Relaxed surfaces of Hg3Te2Se (Imm2)

Miller indices refer to the conventional cell with roughly a = 4.6 Å, b = 13.8 Å, c = 6.5 Å. A slab's termination, or an adsorbate's site, needn't be the most stable one. Unless it was free, the lattice is the bulk crystal's, which may come from another functional.

A (130) slab (18 Hg, 6 Se and 12 Te atoms), relaxed in RPBE with the first 18 atoms held:
36
Lattice="6.6111 0 0 0 19.8853 0 0 0 24.2027" pbc="T T F"
Hg 3.32 6.627 10.444
Hg 0.151 9.859 10.362
Hg 0.014 16.57 10.444
Hg 3.456 19.802 10.362
Hg 0.151 3.396 10.527
Hg 3.456 13.338 10.527
Te 5.049 1.659 12.105
Se 1.77 4.97 12.101
Te 5.049 8.281 12.098
Te 1.744 11.602 12.105
Se 5.076 14.912 12.101
Te 1.744 18.223 12.098
Hg 0.151 6.544 13.676
Hg 3.456 16.487 13.676
Hg 0.151 0.08 13.841
Hg 3.32 3.312 13.758
Hg 3.456 10.023 13.841
Hg 0.014 13.255 13.758
Hg 2.043 17.321 4.621
Hg 0.12 6.67 8.499
Hg 0.051 19.815 8.506
Te 1.922 1.813 8.668
Te 4.854 4.797 8.697
Se 1.908 8.394 8.77
Te 5.717 12.308 8.803
Te 1.117 14.297 8.82
Se 4.914 18.043 8.786
Se 1.609 1.84 15.417
Te 4.422 5.586 15.383
Te 2.412 7.575 15.4
Se 5.214 11.488 15.433
Te 1.548 15.085 15.505
Te 5.228 18.069 15.534
Hg 3.357 0.067 15.697
Hg 3.426 13.212 15.703
Hg 5.348 2.561 19.581

A (130) slab (18 Hg, 6 Se and 12 Te atoms), relaxed in RPBE with the first 21 atoms held:
36
Lattice="6.6111 0 0 0 19.8853 0 0 0 24.2027" pbc="T T F"
Hg 2.043 17.321 3.371
Hg 0.12 6.67 7.249
Hg 0.051 19.815 7.256
Te 1.922 1.813 7.418
Te 4.854 4.797 7.447
Se 1.908 8.394 7.52
Se 4.914 18.043 7.536
Te 5.717 12.308 7.553
Te 1.117 14.297 7.57
Hg 0.151 9.859 9.112
Hg 3.456 19.802 9.112
Hg 3.32 6.627 9.194
Hg 0.014 16.57 9.194
Hg 0.151 3.396 9.277
Hg 3.456 13.338 9.277
Te 5.049 8.281 10.848
Te 1.744 18.223 10.848
Te 5.049 1.659 10.855
Se 1.77 4.97 10.851
Te 1.744 11.602 10.855
Se 5.076 14.912 10.851
Hg 3.366 3.428 12.509
Hg 0.202 6.601 12.498
Hg 0.021 13.279 12.512
Hg 3.483 16.467 12.466
Hg 0.092 0.044 12.623
Hg 3.387 9.943 12.58
Se 1.607 1.865 14.116
Se 5.202 11.459 14.136
Te 4.445 5.614 14.191
Te 2.421 7.587 14.226
Te 1.556 15.071 14.275
Te 5.203 18.075 14.332
Hg 3.335 0.09 14.433
Hg 3.422 13.179 14.443
Hg 5.02 2.458 18.36

A (130) slab with N added as an adsorbate (18 Hg, 1 N, 6 Se and 12 Te atoms), relaxed in RPBE with the first 21 atoms held:
37
Lattice="6.6111 0 0 0 19.8853 0 0 0 24.2027" pbc="T T F"
Hg 2.043 17.321 3.371
Hg 0.12 6.67 7.249
Hg 0.051 19.815 7.256
Te 1.922 1.813 7.418
Te 4.854 4.797 7.447
Se 1.908 8.394 7.52
Se 4.914 18.043 7.536
Te 5.717 12.308 7.553
Te 1.117 14.297 7.57
Hg 0.151 9.859 9.112
Hg 3.456 19.802 9.112
Hg 3.32 6.627 9.194
Hg 0.014 16.57 9.194
Hg 0.151 3.396 9.277
Hg 3.456 13.338 9.277
Te 5.049 8.281 10.848
Te 1.744 18.223 10.848
Te 5.049 1.659 10.855
Se 1.77 4.97 10.851
Te 1.744 11.602 10.855
Se 5.076 14.912 10.851
Hg 3.327 3.394 12.548
Hg 0.328 6.672 12.467
Hg 3.547 10.125 12.528
Hg 0.088 13.345 12.487
Hg 3.501 16.496 12.451
Hg 0.067 0.031 12.595
Se 1.581 1.837 14.132
Te 4.771 5.323 14.224
Se 5.277 11.527 14.165
Te 2.186 7.984 14.292
Te 1.589 15.098 14.291
Te 5.205 18.074 14.341
Hg 3.321 0.072 14.445
Hg 3.481 13.235 14.469
N 3.821 6.972 14.78
Hg 5.32 2.751 18.468

A (130) slab with O added as an adsorbate (18 Hg, 1 O, 6 Se and 12 Te atoms), relaxed in RPBE with the first 21 atoms held:
37
Lattice="6.6111 0 0 0 19.8853 0 0 0 24.2027" pbc="T T F"
Hg 2.043 17.321 3.371
Hg 0.12 6.67 7.249
Hg 0.051 19.815 7.256
Te 1.922 1.813 7.418
Te 4.854 4.797 7.447
Se 1.908 8.394 7.52
Se 4.914 18.043 7.536
Te 5.717 12.308 7.553
Te 1.117 14.297 7.57
Hg 0.151 9.859 9.112
Hg 3.456 19.802 9.112
Hg 3.32 6.627 9.194
Hg 0.014 16.57 9.194
Hg 0.151 3.396 9.277
Hg 3.456 13.338 9.277
Te 5.049 8.281 10.848
Te 1.744 18.223 10.848
Te 5.049 1.659 10.855
Se 1.77 4.97 10.851
Te 1.744 11.602 10.855
Se 5.076 14.912 10.851
Hg 3.971 10.493 12.16
Hg 3.282 3.323 12.376
Hg 3.522 16.522 12.449
Hg 0.186 13.444 12.473
Hg 0.064 0.024 12.615
Hg 0.462 6.005 13.319
Se 1.571 1.827 14.105
Se 5.337 11.578 14.172
Te 1.624 15.126 14.329
Hg 3.319 0.078 14.447
Te 4.6 5.01 14.402
Te 2.841 7.318 14.389
Te 5.201 18.073 14.352
Hg 3.514 13.259 14.5
O 2.454 7.567 16.17
Hg 4.815 2.048 18.584

A (130) slab with O added as an adsorbate (18 Hg, 1 O, 6 Se and 12 Te atoms), relaxed in RPBE with the first 21 atoms held:
37
Lattice="6.6111 0 0 0 19.8853 0 0 0 24.2027" pbc="T T F"
Hg 2.043 17.321 3.371
Hg 0.12 6.67 7.249
Hg 0.051 19.815 7.256
Te 1.922 1.813 7.418
Te 4.854 4.797 7.447
Se 1.908 8.394 7.52
Se 4.914 18.043 7.536
Te 5.717 12.308 7.553
Te 1.117 14.297 7.57
Hg 0.151 9.859 9.112
Hg 3.456 19.802 9.112
Hg 3.32 6.627 9.194
Hg 0.014 16.57 9.194
Hg 0.151 3.396 9.277
Hg 3.456 13.338 9.277
Te 5.049 8.281 10.848
Te 1.744 18.223 10.848
Te 5.049 1.659 10.855
Se 1.77 4.97 10.851
Te 1.744 11.602 10.855
Se 5.076 14.912 10.851
Hg 3.775 16.746 12.33
Hg 3.379 3.433 12.505
Hg 0.187 6.585 12.499
Hg 0.158 0.109 12.62
Hg 3.344 9.895 12.572
Hg 6.601 13.235 12.564
O 2.036 16.306 14.035
Se 1.655 1.877 14.143
Te 4.441 5.609 14.197
Te 2.398 7.56 14.232
Se 5.132 11.366 14.158
Te 5.315 18.144 14.357
Hg 3.374 0.087 14.463
Hg 3.248 12.96 14.635
Te 1.202 14.761 14.765
Hg 5.857 2.796 18.527

A (130) slab with O added as an adsorbate (18 Hg, 1 O, 6 Se and 12 Te atoms), relaxed in RPBE with the first 21 atoms held:
37
Lattice="6.6111 0 0 0 19.8853 0 0 0 24.2027" pbc="T T F"
Hg 2.043 17.321 3.371
Hg 0.12 6.67 7.249
Hg 0.051 19.815 7.256
Te 1.922 1.813 7.418
Te 4.854 4.797 7.447
Se 1.908 8.394 7.52
Se 4.914 18.043 7.536
Te 5.717 12.308 7.553
Te 1.117 14.297 7.57
Hg 0.151 9.859 9.112
Hg 3.456 19.802 9.112
Hg 3.32 6.627 9.194
Hg 0.014 16.57 9.194
Hg 0.151 3.396 9.277
Hg 3.456 13.338 9.277
Te 5.049 8.281 10.848
Te 1.744 18.223 10.848
Te 5.049 1.659 10.855
Se 1.77 4.97 10.851
Te 1.744 11.602 10.855
Se 5.076 14.912 10.851
Hg 3.355 3.415 12.508
Hg 0.19 6.588 12.492
Hg 0.091 13.32 12.53
Hg 3.519 16.437 12.485
Hg 0.087 0.033 12.611
Hg 3.327 9.902 12.557
Se 5.316 11.349 14.049
Se 1.59 1.877 14.102
Te 4.439 5.611 14.188
Te 2.415 7.583 14.232
Te 1.382 15.316 14.176
Hg 3.323 0.101 14.413
Te 5.203 18.091 14.362
Hg 3.693 12.922 14.955
O 2.284 14.277 15.612
Hg 5.49 2.652 18.31

A (130) slab with O added as an adsorbate (18 Hg, 1 O, 6 Se and 12 Te atoms), relaxed in RPBE with the first 21 atoms held:
37
Lattice="6.6111 0 0 0 19.8853 0 0 0 24.2027" pbc="T T F"
Hg 2.043 17.321 3.371
Hg 0.12 6.67 7.249
Hg 0.051 19.815 7.256
Te 1.922 1.813 7.418
Te 4.854 4.797 7.447
Se 1.908 8.394 7.52
Se 4.914 18.043 7.536
Te 5.717 12.308 7.553
Te 1.117 14.297 7.57
Hg 0.151 9.859 9.112
Hg 3.456 19.802 9.112
Hg 3.32 6.627 9.194
Hg 0.014 16.57 9.194
Hg 0.151 3.396 9.277
Hg 3.456 13.338 9.277
Te 5.049 8.281 10.848
Te 1.744 18.223 10.848
Te 5.049 1.659 10.855
Se 1.77 4.97 10.851
Te 1.744 11.602 10.855
Se 5.076 14.912 10.851
Hg 3.428 3.472 12.474
Hg 0.219 6.626 12.498
Hg 0.031 13.294 12.501
Hg 3.464 16.487 12.484
Hg 0.015 0.001 12.632
Hg 3.401 9.958 12.576
Se 1.475 1.996 14.013
Se 5.228 11.446 14.12
Te 4.452 5.623 14.197
Te 2.428 7.595 14.226
Te 1.565 15.052 14.305
Te 5.411 17.85 14.265
Hg 3.444 13.165 14.42
Hg 3.032 0.364 14.934
O 4.356 18.832 15.633
Hg 5.203 2.458 18.427

A (130) slab with CO added as an adsorbate (1 C, 18 Hg, 1 O, 6 Se and 12 Te atoms), relaxed in RPBE with the first 21 atoms held:
38
Lattice="6.6111 0 0 0 19.8853 0 0 0 24.2027" pbc="T T F"
Hg 2.043 17.321 3.371
Hg 0.12 6.67 7.249
Hg 0.051 19.815 7.256
Te 1.922 1.813 7.418
Te 4.854 4.797 7.447
Se 1.908 8.394 7.52
Se 4.914 18.043 7.536
Te 5.717 12.308 7.553
Te 1.117 14.297 7.57
Hg 0.151 9.859 9.112
Hg 3.456 19.802 9.112
Hg 3.32 6.627 9.194
Hg 0.014 16.57 9.194
Hg 0.151 3.396 9.277
Hg 3.456 13.338 9.277
Te 5.049 8.281 10.848
Te 1.744 18.223 10.848
Te 5.049 1.659 10.855
Se 1.77 4.97 10.851
Te 1.744 11.602 10.855
Se 5.076 14.912 10.851
Hg 3.366 3.428 12.507
Hg 0.207 6.607 12.497
Hg 0.022 13.279 12.509
Hg 3.484 16.47 12.46
Hg 0.094 0.046 12.62
Hg 3.389 9.944 12.577
Se 1.609 1.868 14.114
Se 5.205 11.459 14.134
Te 4.446 5.614 14.189
Te 2.424 7.588 14.226
Te 1.559 15.071 14.271
Te 5.204 18.077 14.328
Hg 3.334 0.09 14.437
Hg 3.425 13.179 14.438
C 1.565 18.636 18.203
Hg 5.093 2.512 18.508
O 0.941 18.383 19.122

A (010) slab with Hg2Te2 beyond the crystal's formula (5 Hg, 1 Se and 4 Te atoms), relaxed in r2SCAN+rVV10:
10
Lattice="4.5302 0 0 0 6.3811 0 0 0 23.5403" pbc="T T F"
Te 2.265 4.839 6.957
Hg 0 6.192 7.777
Hg 2.265 3.539 9.422
Te 0 1.843 9.613
Hg 0 0.005 11.77
Se 2.265 4.934 11.77
Te 0 1.843 13.927
Hg 2.265 3.539 14.118
Hg 0 6.192 15.763
Te 2.265 4.839 16.583

A (010) slab with HgSe beyond the crystal's formula (7 Hg, 3 Se and 4 Te atoms), relaxed in r2SCAN+rVV10:
14
Lattice="4.5302 0 0 0 6.3811 0 0 0 27.8523" pbc="T T F"
Se 2.265 4.906 6.948
Hg 0 6.024 7.694
Hg 2.265 3.436 9.124
Te 0 1.786 9.452
Te 2.265 4.909 11.628
Hg 0 0.18 11.826
Se 0 1.796 13.926
Hg 2.265 3.28 13.926
Hg 0 0.18 16.026
Te 2.265 4.909 16.225
Te 0 1.786 18.401
Hg 2.265 3.436 18.728
Hg 0 6.024 20.159
Se 2.265 4.906 20.904

A (010) slab (9 Hg, 3 Se and 6 Te atoms), relaxed in r2SCAN+rVV10:
18
Lattice="4.5302 0 0 0 6.3811 0 0 0 32.3639" pbc="T T F"
Te 0 1.672 6.89
Hg 2.265 2.964 7.828
Hg 0 0.084 9.175
Se 2.265 4.985 9.468
Te 0 1.708 11.563
Hg 2.265 3.38 11.654
Hg 0 0.234 13.958
Te 2.265 4.939 13.971
Se 0 1.734 16.182
Hg 2.265 3.186 16.182
Hg 0 0.234 18.406
Te 2.265 4.939 18.393
Hg 2.265 3.38 20.71
Te 0 1.708 20.801
Se 2.265 4.985 22.896
Hg 0 0.084 23.189
Hg 2.265 2.964 24.536
Te 0 1.672 25.474

A (143) slab (21 Hg, 7 Se and 14 Te atoms), relaxed in r2SCAN+rVV10 with the first 15 atoms held:
42
Lattice="7.8421 0 0 -1.3294 14.9552 0 0 0 25.4645" pbc="T T F"
Hg 2.45 3.572 10.931
Se -0.054 2.683 11.098
Hg 0.003 0.003 11.417
Te 3.874 14.003 11.634
Te 1.25 10.35 12.183
Hg 3.938 11.241 12.155
Hg 1.141 7.573 12.606
Se 6.479 6.684 12.773
Hg 6.536 4.004 13.092
Te 3.895 3.049 13.309
Hg 3.959 0.286 13.831
Te -0.058 14.351 13.858
Hg -0.167 11.573 14.281
Se 5.171 10.684 14.448
Hg 5.228 8.004 14.767
Te 3.675 13.269 6.913
Se 1.067 9.831 7.551
Te 6.381 6.07 8.007
Hg 6.018 13.558 8.041
Hg 3.37 10.761 8.232
Te 3.704 2.555 8.567
Hg 0.857 7.445 8.594
Hg 2.872 14.897 9.173
Hg 6.164 3.612 9.286
Se 0.171 13.737 9.477
Hg 0.089 11.014 9.737
Te 5.271 9.965 10.021
Hg 5.33 7.089 10.389
Te 2.564 6.376 10.478
Te 2.586 6.954 14.9
Te -0.037 3.02 15.43
Hg 2.491 4.191 15.568
Hg 3.378 12.095 15.875
Se 3.798 14.659 16.147
Hg 7.698 0 16.363
Hg 0.837 8.448 16.405
Hg 6.269 4.79 16.778
Te 1.017 11.14 16.837
Te 6.258 7.464 17.334
Se 3.886 4.034 17.811
Hg 3.045 1.684 17.893
Te 0.201 14.574 18.441

A (143) slab (21 Hg, 7 Se and 14 Te atoms), relaxed in r2SCAN+rVV10 with the first 15 atoms held:
42
Lattice="7.8421 0 0 -1.3294 14.9552 0 0 0 25.5629" pbc="T T F"
Se 6.479 6.684 10.647
Hg 6.536 4.004 10.966
Te 3.895 3.049 11.183
Hg 3.959 0.286 11.705
Te -0.058 14.351 11.732
Hg -0.167 11.573 12.155
Se 5.171 10.684 12.323
Hg 5.228 8.004 12.642
Te 2.586 7.049 12.858
Te -0.037 3.396 13.407
Hg 2.65 4.287 13.38
Hg 7.696 0.618 13.831
Se 3.862 14.685 13.998
Hg 3.919 12.005 14.317
Te 1.278 11.05 14.534
Se -0.244 13.824 7.236
Te 4.984 10.043 7.588
Te 2.436 6.443 8.053
Hg -0.563 11.383 8.232
Hg 1.999 13.947 8.232
Se -0.188 2.957 8.733
Hg 4.851 7.546 8.831
Hg 2.133 4.008 9.299
Hg 0.329 0.534 9.374
Te 4.183 13.991 9.677
Hg 3.97 11.115 9.985
Te 1.23 10.31 10.06
Hg 1.238 7.439 10.39
Te 6.54 7.323 14.999
Hg 1.347 8.288 15.186
Se 3.968 3.418 15.554
Hg 6.371 4.539 15.635
Hg -0.56 12.504 16.079
Te 1.189 0.264 16.296
Hg 3.955 0.483 16.343
Hg 4.769 8.84 16.485
Hg 2.495 5.057 16.858
Te 4.882 11.524 16.95
Se 2.611 7.616 17.372
Te -0.014 4.535 18.039
Hg 6.986 1.995 18.098
Te 5.342 0.003 18.609

A (112) slab (15 Hg, 5 Se and 10 Te atoms), relaxed in r2SCAN+rVV10 with the first 10 atoms held:
30
Lattice="7.8421 0 0 -2.6289 9.7792 0 0 0 26.241" pbc="T T F"
Hg 2.62 7.002 11.324
Se 3.871 9.392 11.426
Hg -1.266 4.789 12.327
Te -0.022 7.309 12.254
Hg 2.471 2.797 13.14
Te 3.888 5.225 13.104
Hg 6.557 0.723 13.886
Se -0.033 3.112 13.987
Te 3.916 1.03 14.815
Hg 0.042 8.288 14.889
Te 5.577 0.184 6.865
Hg 0.96 8.342 7.528
Te -1.704 8.128 7.758
Hg 5.288 5.723 8.765
Se 2.628 6.077 8.791
Hg 5.267 0.958 9.435
Hg 1.569 3.866 9.499
Te 6.61 3.573 9.769
Hg -1.528 8.958 10.449
Te 2.674 1.584 10.572
Te 5.171 8.622 15.63
Hg 3.94 5.955 15.792
Se 1.25 6.37 16.339
Hg -0.245 3.788 16.583
Hg 3.854 2.177 17.404
Hg 7.531 0.505 17.827
Te 5.238 4.608 17.776
Hg 1.862 8.197 17.873
Te 1.328 2.553 18.55
Se 5.218 0.383 19.123

A (112) slab (15 Hg, 5 Se and 10 Te atoms), relaxed in r2SCAN+rVV10 with the first 10 atoms held:
30
Lattice="7.8421 0 0 -2.6289 9.7792 0 0 0 26.2922" pbc="T T F"
Te 6.512 3.81 11.403
Hg 5.267 1.289 11.477
Te 2.58 1.725 12.254
Hg -1.467 9.076 12.289
Hg 2.62 7.002 13.035
Se 3.871 9.392 13.137
Hg -1.266 4.789 14.039
Te -0.022 7.309 13.965
Te 3.888 5.225 14.815
Hg 2.471 2.797 14.851
Te 5.379 4.483 6.818
Hg 3.198 3.189 7.406
Se 0.823 2.66 7.911
Hg 0.197 0.25 8.729
Te 5.221 0.512 8.707
Hg 5.208 5.389 9.371
Hg 1.814 7.874 9.557
Te -1.15 7.86 9.736
Hg 1.262 3.431 10.439
Se 2.746 5.749 10.621
Se -0.079 2.976 15.638
Hg 6.65 0.361 15.684
Te 3.837 0.751 16.302
Hg -0.235 7.894 16.762
Hg 3.77 6.412 17.391
Hg -0.232 4.577 17.683
Te 5.192 8.817 17.754
Hg 4.497 2.637 18.012
Se 1.313 6.524 18.391
Te 5.33 4.742 19.321
